Relaxed structures from a DFT study of these cases:
- an O vacancy with 2 N in place of 2 O beside it near the interface of amorphous Al2O3 on amorphous InGaZnO4
- an O vacancy near the interface of amorphous Al2O3 on amorphous InGaZnO4

They can include metastable forms and reference structures, such as a clean host or a free molecule. Learned potentials proposed many of the starting structures, and made any amorphous part.

A periodic cell (Al52Ga20In20N2O155Zn20), relaxed in HSE06:
269
Lattice="11 0 0 0 11 0 0 0 25.6374" pbc="T T T"
O 7.591 9.466 0.242
O 0.266 9.9 0.243
Ga 8.293 3.739 0.304
In 2.593 3.942 0.493
Zn 6.859 0.22 0.592
O 5.706 7.18 0.626
Zn 3.616 0.511 0.683
Ga 5.695 5.301 1.084
O 8.992 5.314 1.052
In 10.963 6.119 1.135
In 3.59 7.514 1.07
O 1.393 7.689 1.105
In 9.413 9.066 1.099
O 5.879 3.228 1.174
O 3.841 5.395 1.294
O 3.073 2.198 1.609
O 9.059 2.673 1.618
Zn 10.965 2.863 1.622
O 3.347 9.74 1.556
O 0.398 0.943 1.739
Zn 1.478 9.618 1.823
O 5.608 0.303 2.126
O 0.912 4.444 2.168
Ga 5.808 2.062 2.543
O 9.677 7.488 2.535
O 8.857 10.482 2.617
O 6.404 5.565 2.875
Zn 8.458 5.736 2.906
Ga 10.423 0.279 3.133
O 4.377 7.699 3.081
Ga 2.882 1.984 3.404
In 4.382 9.881 3.395
Zn 8.813 2.789 3.536
O 0.447 9.682 3.494
O 1.119 6.685 3.676
O 7.146 1.895 3.797
O 4.626 2.64 3.868
Ga 1.37 4.833 3.936
Zn 5.038 4.654 4.019
Ga 10.79 7.924 3.954
O 2.964 0.297 4.073
Zn 2.938 7.087 4.234
O 1.68 2.954 4.347
O 9.224 4.503 4.261
In 6.091 7.345 4.312
O 6.16 9.416 4.331
In 7.595 10.886 4.373
O 10.081 1.447 4.49
O 3.227 5.15 4.551
Zn 1.692 10.116 4.978
O 7.933 6.931 5.111
O 3.047 8.777 5.131
Ga 5.691 2.319 5.504
O 6.189 4.109 5.539
Zn 0.057 2.841 5.609
O 10.696 8.049 5.749
O 0.799 4.82 5.806
O 8.865 10.116 5.836
O 6.622 0.862 6.048
In 8.21 4.992 5.973
O 5.136 6.768 6.143
In 2.733 3.941 6.29
O 4.073 2.224 6.517
Zn 0.294 6.435 6.69
In 8.751 8.192 6.714
O 0.962 10.652 6.708
In 3.921 8.205 6.925
In 9.907 0.457 6.997
Zn 2.675 0.864 7.04
O 1.41 2.495 7.149
O 9.653 2.561 7.088
O 4.243 10.303 7.279
O 9.435 6.209 7.396
Zn 5.59 5.326 7.457
O 1.811 7.535 7.577
O 7.388 4.464 7.824
Ga 0.871 9.132 7.795
In 6.402 10.774 7.773
O 3.912 4.416 7.94
O 7.062 8.757 7.917
O 10.164 8.875 8.447
O 8.356 0.401 8.462
Ga 4.3 2.661 8.477
O 5.98 1.889 8.623
In 7.991 2.577 8.564
In 0.138 3.032 8.753
O 3.248 1.113 9.015
O 4.202 8.239 9.037
Zn 8.586 5.484 9.051
Ga 3.823 10.142 9.104
O 10.884 0.953 9.164
O 1.952 9.682 9.273
O 5.857 5.981 9.427
Zn 2.249 7.494 9.566
O 9.389 3.781 9.682
In 6.275 8 9.673
Zn 1.562 0.477 9.948
O 5.534 10.385 9.902
O 1.526 3.857 10.023
Ga 9.969 7.956 10.069
O 8.343 7.023 10.295
In 9.355 0.247 10.402
O 4.415 3.332 10.386
O 0.43 6.915 10.375
Zn 5.917 1.449 10.54
Ga 4.667 5.185 10.548
O 7.852 1.711 10.681
O 3.139 6.322 10.794
Ga 2.741 2.983 11.157
O 9.767 9.394 11.245
O 2.062 1.347 11.571
In 0.999 5.282 11.569
O 3.244 9.193 11.78
Zn 4.865 10.227 11.859
In 8.882 2.925 11.999
Ga 4.125 7.428 12.021
O 5.802 8.424 12.021
O 5.177 1.05 12.249
Zn 7.894 6.335 12.192
O 10.146 0.96 12.277
O 10.672 3.795 12.342
O 5.176 5.784 12.263
O 2.588 4.134 12.552
O 7.752 4.561 12.677
Ga 0.851 1.214 12.938
Ga 9.839 9.094 13.08
O 8.318 7.975 13.191
Ga 2.243 9.133 13.322
O 0.525 8.319 13.42
Zn 3.804 5.154 13.537
O 3.165 7.286 13.575
Ga 6.279 1.239 13.65
O 0.569 5.648 13.663
N 7.836 2.194 13.841
Ga 6.662 8.554 13.757
O 1.525 10.784 13.881
Al 0.005 4.039 14.102
O 6.489 10.335 14.205
O 0.75 2.414 14.308
Al 7.692 4.052 14.444
O 9.579 10.088 14.602
Al 0.668 7.029 14.652
O 7.587 5.887 14.9
In 9.273 1.158 14.98
O 9.438 3.903 14.989
O 3.091 9.255 15.069
O 5.722 7.723 15.195
O 5.351 1.353 15.324
O 4.149 5.767 15.397
Al 3.609 7.558 15.385
O 10.254 7.357 15.629
Al 1.97 10.496 15.631
O 3.127 3.444 15.718
Al 5.925 5.856 15.681
O 1.96 6.781 15.792
Al 6.263 10.953 15.885
Al 1.426 2.545 16.023
N 6.195 4.023 15.961
O 0.727 4.267 16.033
Al 8.716 6.595 16.047
Al 2.471 5.061 16.128
Al 9.852 9.083 16.075
Al 4.748 2.806 16.206
O 2.312 1.063 16.252
O 7.91 0.287 16.416
O 8.214 8.328 16.386
O 0.496 9.758 16.381
O 10.581 1.908 16.564
Al 9.877 3.623 16.746
O 5.526 9.741 16.859
Al 6.54 8.246 16.964
O 8.96 5.217 17.182
O 6.602 6.424 17.325
O 3.92 7.706 17.301
O 8.191 2.838 17.385
Al 7.302 4.357 17.459
O 2.761 10.243 17.66
O 4.426 2.107 17.83
Al 7.961 1.207 17.914
O 2.546 5.224 17.883
Al 4.173 9.328 17.89
O 1.604 2.627 18.04
Al 2.745 1.165 18.066
Al 1.016 9.651 18.084
Al 2.715 6.902 18.349
O 10.406 3.577 18.527
O 10.204 9.141 18.545
O 6.496 0.554 18.645
Al 10.95 1.819 18.643
O 1.396 8.018 18.573
Al 1.183 4.335 18.685
O 6.737 8.495 18.739
O 0.893 0.239 18.855
O 9.38 0.871 18.863
O 0.149 5.807 18.882
Al 7.197 6.769 19.132
O 7.41 4.802 19.221
Al 9.469 5.106 19.188
O 8.945 6.871 19.312
Al 10.706 7.491 19.27
Al 5.177 1.589 19.414
O 4.554 9.379 19.65
Al 9.513 10.321 19.677
O 3.446 0.961 19.768
Al 6.388 9.978 19.812
O 3.466 6.768 19.945
O 0.503 1.952 20.448
O 6.038 2.844 20.43
O 1.889 4.28 20.371
O 5.958 6.422 20.369
O 8.011 10.176 20.498
Al 0.966 0.231 20.737
Al 6.165 4.656 20.774
Al 4.85 7.794 20.759
O 5.593 0.407 20.866
O 9.762 4.755 20.916
O 2.112 9.837 20.858
Al 3.79 10.577 20.9
O 0.127 7.526 20.993
Al 2.962 5.517 21.075
O 10.461 10.377 21.109
Al 1.315 3.032 21.5
O 6.195 8.833 21.463
O 4.383 4.59 21.622
Al 6.619 1.703 21.807
Al 0.054 5.825 21.796
Al 1.685 8.216 21.778
O 3.606 8.229 22.018
Al 7.61 9.639 22.133
O 8.291 2.361 22.238
O 1.814 6.303 22.155
O 7.21 4.875 22.283
Al 8.9 4.221 22.384
O 0.998 0.507 22.549
O 2.701 2.478 22.513
O 0.402 3.988 22.629
O 3.872 10.97 22.714
Al 4.158 3.396 22.912
Al 10.616 10.26 22.896
O 7.005 0.126 22.987
O 9.065 9.089 22.991
O 5.636 2.455 23.098
O 9.786 5.968 23.068
Al 2.476 0.866 23.321
O 0.78 8.882 23.279
O 5.049 6.453 23.578
Al 4.155 7.91 23.639
Al 6.594 5.762 23.703
Al 5.356 10.835 23.678
Al 9.283 7.477 23.767
Al 8.716 1.737 23.86
O 9.995 0.531 24.184
O 9.317 3.552 24.2
O 7.588 7.172 24.186
O 5.375 9.14 24.236
Al 0.104 3.91 24.331
O 4.075 3.5 24.675
O 2.837 8.038 24.76
O 2.166 0.515 24.976
Al 5.73 2.672 24.998
Al 1.05 8.392 25.012
O 5.188 0.84 25.129
O 6.695 4.609 25.087
O 7.507 1.959 25.158
O 1.014 5.109 25.21
O 10.27 7.667 25.228
Al 6.568 8.224 25.191
O 0.571 2.547 25.332
Al 0.457 0.726 25.51

A periodic cell (Al52Ga20In20N2O155Zn20, charge -1, net moment 1 μB), relaxed in HSE06:
269
Lattice="11 0 0 0 11 0 0 0 25.6374" pbc="T T T"
O 7.588 9.476 0.239
O 0.266 9.911 0.229
Ga 8.292 3.749 0.286
In 2.589 3.954 0.483
Zn 6.849 0.231 0.572
O 5.709 7.191 0.623
Zn 3.612 0.529 0.678
O 8.987 5.326 1.04
Ga 5.693 5.311 1.078
In 10.962 6.127 1.13
In 3.59 7.527 1.058
O 1.394 7.7 1.094
In 9.415 9.076 1.09
O 5.874 3.238 1.167
O 3.839 5.409 1.28
O 3.354 9.748 1.539
O 3.072 2.217 1.605
O 9.058 2.684 1.597
Zn 10.966 2.872 1.614
O 0.401 0.951 1.72
Zn 1.484 9.634 1.807
O 5.6 0.321 2.104
O 0.91 4.452 2.172
Ga 5.825 2.072 2.538
O 9.699 7.495 2.521
O 8.878 10.479 2.619
O 6.405 5.576 2.863
Zn 8.459 5.752 2.899
Ga 10.442 0.285 3.125
O 4.386 7.715 3.072
Ga 2.901 1.995 3.401
In 4.397 9.894 3.378
Zn 8.831 2.804 3.52
O 0.474 9.694 3.492
O 1.15 6.693 3.676
O 7.168 1.894 3.782
O 4.645 2.644 3.868
Ga 1.384 4.837 3.942
Ga 10.817 7.931 3.936
Zn 5.055 4.664 4.023
O 2.975 0.303 4.051
O 9.234 4.521 4.242
Zn 2.965 7.096 4.254
In 6.101 7.367 4.305
O 6.183 9.44 4.311
O 10.105 1.484 4.448
O 1.705 2.96 4.351
In 7.633 10.9 4.391
O 3.244 5.154 4.549
Zn 1.714 10.13 4.987
O 7.95 6.944 5.076
O 3.081 8.798 5.133
Ga 5.713 2.33 5.509
O 6.223 4.115 5.519
Zn 0.091 2.804 5.623
O 10.712 8.047 5.726
O 0.82 4.814 5.813
O 8.925 10.141 5.832
In 8.225 5.012 5.956
O 6.654 0.877 6.053
O 5.144 6.783 6.128
In 2.76 3.935 6.295
O 4.11 2.227 6.533
Zn 0.323 6.448 6.677
In 8.773 8.206 6.693
O 1.011 10.653 6.734
In 3.967 8.249 6.931
In 9.953 0.416 7.086
Zn 2.745 0.846 7.092
O 9.697 2.528 7.111
O 1.45 2.478 7.158
O 4.237 10.329 7.339
O 9.456 6.221 7.366
Zn 5.617 5.371 7.476
O 1.849 7.541 7.569
O 7.412 4.47 7.812
O 7.04 8.753 7.814
Ga 0.942 9.142 7.827
In 6.418 10.786 7.779
O 3.954 4.43 7.917
O 10.216 8.914 8.425
O 8.38 0.378 8.495
In 8.007 2.574 8.548
Ga 4.349 2.677 8.507
O 6.013 1.874 8.648
In 0.188 3.041 8.764
Zn 8.593 5.521 9.029
O 4.219 8.249 9.036
O 3.296 1.113 9.073
O 10.899 0.966 9.214
Ga 3.894 10.148 9.22
O 1.995 9.671 9.331
O 5.889 6.025 9.429
Zn 2.304 7.496 9.562
In 6.286 8.09 9.649
O 9.416 3.808 9.658
O 5.665 10.35 9.883
Zn 1.589 0.465 9.961
O 1.584 3.885 10
Ga 10.026 7.989 10.047
O 8.36 7.142 10.146
O 4.418 3.364 10.339
O 0.485 6.948 10.372
In 9.358 0.273 10.46
Ga 4.69 5.191 10.527
Zn 5.99 1.287 10.574
O 7.892 1.76 10.658
O 3.193 6.363 10.824
Ga 2.774 2.96 11.147
O 9.813 9.414 11.251
O 2.03 1.353 11.573
In 1.149 5.334 11.591
In 8.985 3.075 11.821
O 3.479 9.317 11.891
Zn 7.59 6.591 11.958
O 5.994 8.131 11.974
Ga 4.236 7.365 12.096
O 5.144 1.301 12.273
O 10.825 3.783 12.292
O 5.237 5.664 12.259
O 10.083 1.039 12.366
O 8.098 4.873 12.444
O 2.697 4.121 12.533
Zn 4.849 10.458 12.542
Ga 0.838 1.233 12.956
Ga 9.836 9.072 13.076
O 8.344 7.958 13.255
Ga 2.277 9.102 13.317
O 0.512 8.316 13.474
Zn 4.192 4.633 13.588
O 3.169 7.381 13.553
Ga 5.888 2.266 13.661
N 7.752 2.505 13.738
O 0.696 5.657 13.666
Ga 6.67 8.455 13.812
O 1.504 10.76 13.844
O 6.169 10.201 14.032
Al 0.13 4.051 14.053
Al 8.008 4.329 14.107
O 0.871 2.458 14.285
O 9.543 10.146 14.54
Al 0.615 7.008 14.705
In 9.096 1.235 14.822
O 9.556 4.048 14.898
O 7.421 5.742 14.994
O 3.074 9.275 15.113
O 5.684 7.691 15.249
O 5.239 1.508 15.292
O 4.097 5.732 15.306
Al 3.607 7.545 15.342
Al 6.082 0.003 15.619
O 10.139 7.29 15.627
Al 1.88 10.469 15.601
O 3.046 3.409 15.768
O 1.947 6.811 15.816
Al 5.802 5.766 15.91
Al 9.81 9.066 15.949
Al 1.378 2.523 16.041
O 0.717 4.278 16.078
Al 2.457 5.066 16.101
O 7.717 0.343 16.214
Al 8.539 6.592 16.161
O 2.197 1.002 16.292
O 8.167 8.427 16.299
O 10.507 1.93 16.425
Al 4.588 2.803 16.423
O 0.433 9.696 16.371
Al 9.859 3.642 16.685
N 5.778 4.125 16.676
O 5.472 9.841 16.793
Al 6.516 8.366 16.927
O 8.903 5.167 17.207
O 8.183 2.781 17.266
O 6.77 6.579 17.313
O 3.957 7.693 17.297
Al 7.276 4.223 17.615
O 2.696 10.188 17.722
Al 7.885 1.149 17.78
O 4.255 1.895 17.903
O 2.527 5.22 17.87
Al 4.158 9.347 17.85
O 1.525 2.595 18.047
Al 2.603 1.062 18.132
Al 0.959 9.609 18.086
Al 2.716 6.897 18.317
O 10.343 3.554 18.506
Al 10.877 1.819 18.644
Al 1.149 4.324 18.64
O 1.369 7.974 18.559
O 10.207 9.126 18.622
O 6.478 0.579 18.673
O 9.324 0.818 18.741
O 6.742 8.591 18.714
O 0.85 0.237 18.835
O 0.115 5.779 18.888
Al 7.207 6.852 19.108
Al 9.438 5.092 19.192
O 7.465 4.778 19.309
O 8.941 6.881 19.309
Al 10.7 7.47 19.278
Al 5.087 1.548 19.456
O 4.537 9.385 19.633
Al 9.481 10.332 19.675
Al 6.368 10.027 19.805
O 3.302 0.924 19.898
O 3.452 6.776 19.931
O 1.875 4.267 20.341
O 5.954 6.442 20.309
O 0.44 1.948 20.449
O 5.974 2.843 20.424
O 7.986 10.221 20.517
Al 0.969 0.234 20.721
Al 6.162 4.669 20.743
Al 4.838 7.803 20.724
O 2.045 9.778 20.848
O 5.545 0.401 20.882
O 9.761 4.747 20.926
Al 3.726 10.502 20.931
Al 2.947 5.508 21.037
O 0.101 7.498 21.007
O 10.432 10.425 21.107
Al 1.305 3.023 21.472
O 6.189 8.828 21.455
O 4.376 4.614 21.611
Al 6.59 1.711 21.787
Al 0.052 5.802 21.797
Al 1.656 8.193 21.768
O 3.608 8.264 21.996
O 1.822 6.301 22.14
Al 7.594 9.645 22.13
O 8.261 2.371 22.222
O 7.188 4.892 22.274
Al 8.869 4.224 22.372
O 1.008 0.501 22.538
O 2.695 2.49 22.507
O 0.428 3.996 22.622
O 3.846 10.946 22.733
Al 4.148 3.415 22.895
Al 10.61 10.268 22.879
O 6.993 0.136 22.987
O 9.053 9.093 22.984
O 5.62 2.462 23.091
O 9.787 5.96 23.079
Al 2.474 0.884 23.316
O 0.76 8.877 23.272
O 5.041 6.473 23.578
Al 4.151 7.933 23.619
Al 6.583 5.776 23.694
Al 5.344 10.845 23.671
Al 8.696 1.736 23.838
Al 9.285 7.482 23.755
O 9.988 0.542 24.168
O 9.308 3.552 24.177
O 7.587 7.179 24.179
O 5.375 9.151 24.233
Al 0.095 3.923 24.314
O 4.069 3.518 24.663
O 2.833 8.053 24.744
O 2.161 0.54 24.973
Al 5.72 2.684 24.987
Al 1.044 8.401 25.002
O 5.178 0.854 25.119
O 7.497 1.968 25.145
O 6.689 4.619 25.076
O 1.005 5.118 25.206
O 10.264 7.676 25.224
Al 6.567 8.233 25.183
O 0.558 2.562 25.321
Al 0.45 0.74 25.495

A periodic cell (Al52Ga20In20N2O155Zn20, charge -2), relaxed in HSE06:
269
Lattice="11 0 0 0 11 0 0 0 25.6374" pbc="T T T"
O 7.587 9.473 0.239
O 0.272 9.911 0.227
Ga 8.298 3.75 0.284
In 2.587 3.955 0.478
Zn 6.845 0.227 0.573
O 5.716 7.189 0.628
Zn 3.615 0.531 0.684
O 8.985 5.327 1.044
Ga 5.694 5.308 1.077
In 10.959 6.127 1.13
In 3.593 7.526 1.057
O 1.395 7.698 1.09
In 9.418 9.078 1.085
O 5.866 3.235 1.165
O 3.839 5.409 1.272
O 3.354 9.745 1.536
O 3.067 2.221 1.605
O 9.067 2.686 1.592
Zn 10.974 2.872 1.614
O 0.402 0.951 1.718
Zn 1.486 9.632 1.807
O 5.589 0.321 2.099
O 0.911 4.457 2.17
Ga 5.828 2.07 2.538
O 9.701 7.496 2.518
O 8.883 10.482 2.605
O 6.406 5.569 2.859
Zn 8.459 5.754 2.91
Ga 10.446 0.282 3.126
O 4.385 7.708 3.066
Ga 2.899 2 3.402
In 4.388 9.887 3.382
Zn 8.841 2.803 3.518
O 0.477 9.693 3.489
O 1.16 6.699 3.668
O 7.184 1.886 3.759
O 4.648 2.639 3.868
Ga 1.387 4.844 3.941
Ga 10.82 7.929 3.935
O 2.965 0.302 4.037
Zn 5.06 4.66 4.024
O 9.245 4.517 4.242
O 1.699 2.966 4.346
Zn 2.976 7.093 4.264
In 6.1 7.363 4.303
O 6.189 9.432 4.281
O 10.115 1.482 4.448
In 7.629 10.896 4.377
O 3.248 5.149 4.54
Zn 1.714 10.13 4.994
O 7.949 6.93 5.069
O 3.09 8.805 5.122
Ga 5.699 2.332 5.522
O 6.232 4.109 5.51
Zn 0.09 2.83 5.626
O 10.701 8.041 5.718
O 0.828 4.834 5.811
O 8.933 10.14 5.804
O 6.626 0.86 6.024
In 8.244 5.002 5.966
O 5.117 6.791 6.105
In 2.759 3.944 6.301
O 4.103 2.236 6.534
Zn 0.325 6.462 6.695
In 8.772 8.211 6.696
O 0.998 10.656 6.725
In 3.957 8.261 6.942
In 9.954 0.446 7.04
Zn 2.736 0.859 7.109
O 9.691 2.552 7.085
O 1.446 2.49 7.155
O 4.213 10.343 7.33
O 9.456 6.223 7.367
Zn 5.621 5.388 7.456
O 1.837 7.571 7.573
O 7.413 4.469 7.809
O 7.032 8.758 7.792
In 6.416 10.799 7.774
O 3.961 4.441 7.906
Ga 0.922 9.169 7.854
O 10.199 8.892 8.437
O 8.395 0.38 8.453
Ga 4.363 2.693 8.52
O 6.026 1.883 8.637
In 8.026 2.58 8.56
In 0.206 3.049 8.787
Zn 8.59 5.515 9.039
O 4.209 8.276 9.038
O 3.304 1.13 9.074
O 10.924 0.963 9.178
Ga 3.891 10.17 9.223
O 1.981 9.701 9.337
O 5.872 6.069 9.359
O 9.438 3.816 9.648
Zn 2.28 7.533 9.58
In 6.291 8.121 9.656
O 5.682 10.362 9.835
Zn 1.603 0.5 9.996
O 1.617 3.887 10.007
Ga 9.995 7.953 10.062
O 8.32 7.118 10.163
O 4.455 3.408 10.327
In 9.384 0.247 10.419
O 0.475 6.938 10.378
Ga 4.688 5.247 10.485
Zn 6.023 1.299 10.589
O 7.93 1.75 10.623
O 3.198 6.397 10.81
Ga 2.825 2.996 11.178
O 9.775 9.385 11.244
O 2.074 1.391 11.593
In 1.181 5.335 11.617
In 9.011 3.009 11.871
O 3.427 9.355 11.859
Zn 7.447 6.486 11.97
O 5.926 8.335 11.972
O 5.366 5.824 12.149
Ga 4.224 7.436 12.069
O 10.141 1.025 12.27
O 5.197 1.248 12.267
O 10.86 3.762 12.3
O 2.811 4.22 12.505
O 8.133 4.824 12.457
Zn 4.94 10.397 12.486
Ga 0.85 1.253 12.95
Ga 9.798 9.011 13.063
O 8.302 7.889 13.23
Ga 2.268 9.118 13.311
Zn 4.478 4.471 13.498
O 3.176 7.411 13.535
O 0.497 8.305 13.472
Ga 5.823 2.4 13.645
N 7.775 2.438 13.741
O 0.699 5.645 13.678
Ga 6.666 8.46 13.819
O 1.475 10.763 13.843
Al 0.114 4.049 14.071
Al 7.979 4.27 14.113
O 6.199 10.196 14.064
O 0.862 2.456 14.302
O 9.52 10.112 14.514
Al 0.618 7.001 14.708
In 9.071 1.203 14.855
O 9.543 4.06 14.916
O 7.388 5.682 15.018
O 3.045 9.269 15.124
O 5.271 1.523 15.325
O 4.101 5.724 15.292
Al 3.616 7.532 15.321
O 5.679 7.689 15.252
Al 6.09 0.019 15.621
O 10.128 7.269 15.617
Al 1.848 10.463 15.588
O 3.031 3.38 15.817
O 1.953 6.806 15.813
Al 5.773 5.721 15.941
Al 9.792 9.044 15.927
Al 1.379 2.522 16.059
O 0.709 4.274 16.098
Al 2.491 5.056 16.077
Al 8.519 6.564 16.149
O 7.731 0.303 16.258
O 2.163 0.98 16.31
O 8.158 8.404 16.29
Al 4.589 2.789 16.438
O 0.406 9.688 16.373
O 10.504 1.924 16.463
Al 9.853 3.643 16.691
N 5.722 4.134 16.81
O 5.471 9.849 16.799
Al 6.501 8.36 16.913
O 8.895 5.166 17.231
O 8.17 2.779 17.268
O 6.767 6.578 17.321
O 3.96 7.698 17.3
Al 7.264 4.216 17.649
Al 7.879 1.15 17.795
Al 4.153 9.352 17.841
O 2.683 10.18 17.757
O 4.237 1.858 17.915
O 2.52 5.225 17.861
Al 2.588 1.049 18.14
O 1.52 2.587 18.067
Al 0.944 9.604 18.087
Al 2.71 6.9 18.297
O 10.336 3.556 18.515
Al 10.867 1.819 18.632
Al 1.145 4.327 18.62
O 1.357 7.968 18.559
O 10.201 9.124 18.645
O 6.474 0.586 18.695
O 6.742 8.598 18.712
O 0.831 0.231 18.844
O 9.312 0.828 18.767
O 0.111 5.778 18.906
Al 7.207 6.863 19.103
Al 9.434 5.09 19.199
O 7.479 4.769 19.34
O 8.937 6.88 19.332
Al 10.693 7.469 19.286
Al 5.071 1.547 19.463
O 4.538 9.39 19.636
Al 9.48 10.338 19.684
Al 6.366 10.031 19.799
O 3.277 0.923 19.928
O 3.447 6.783 19.922
O 1.877 4.267 20.334
O 5.953 6.445 20.306
O 5.96 2.843 20.434
O 0.432 1.945 20.459
O 7.982 10.22 20.523
Al 0.969 0.235 20.722
Al 6.164 4.672 20.736
Al 4.835 7.805 20.71
O 5.537 0.4 20.895
O 9.762 4.741 20.937
O 2.037 9.77 20.859
Al 3.719 10.495 20.936
Al 2.946 5.51 21.022
O 0.095 7.497 21.018
O 10.428 10.43 21.119
Al 1.31 3.024 21.462
O 6.185 8.823 21.465
O 4.374 4.623 21.614
Al 6.583 1.711 21.784
Al 0.054 5.796 21.796
Al 1.654 8.186 21.765
O 3.611 8.258 21.995
O 1.825 6.298 22.137
Al 7.591 9.641 22.131
O 8.254 2.369 22.224
O 7.184 4.891 22.278
Al 8.862 4.218 22.37
O 1.01 0.494 22.548
O 2.697 2.489 22.506
O 0.443 3.996 22.622
O 3.843 10.936 22.742
Al 4.148 3.417 22.891
Al 10.612 10.266 22.882
O 6.998 0.135 22.995
O 9.051 9.091 22.99
O 5.619 2.461 23.095
O 9.795 5.955 23.089
Al 2.476 0.885 23.317
O 0.758 8.87 23.276
O 5.042 6.472 23.599
Al 4.154 7.932 23.616
Al 6.584 5.774 23.697
Al 5.345 10.842 23.669
Al 8.688 1.727 23.836
Al 9.289 7.479 23.754
O 9.985 0.54 24.173
O 9.308 3.548 24.174
O 7.59 7.175 24.181
O 5.376 9.149 24.237
Al 0.095 3.925 24.309
O 4.068 3.519 24.661
O 2.836 8.053 24.744
O 2.165 0.547 24.977
Al 5.718 2.682 24.986
Al 1.047 8.399 25.002
O 5.177 0.852 25.118
O 7.496 1.967 25.148
O 6.693 4.617 25.079
O 1.002 5.119 25.205
O 10.262 7.676 25.226
Al 6.568 8.228 25.182
O 0.56 2.565 25.319
Al 0.452 0.742 25.493
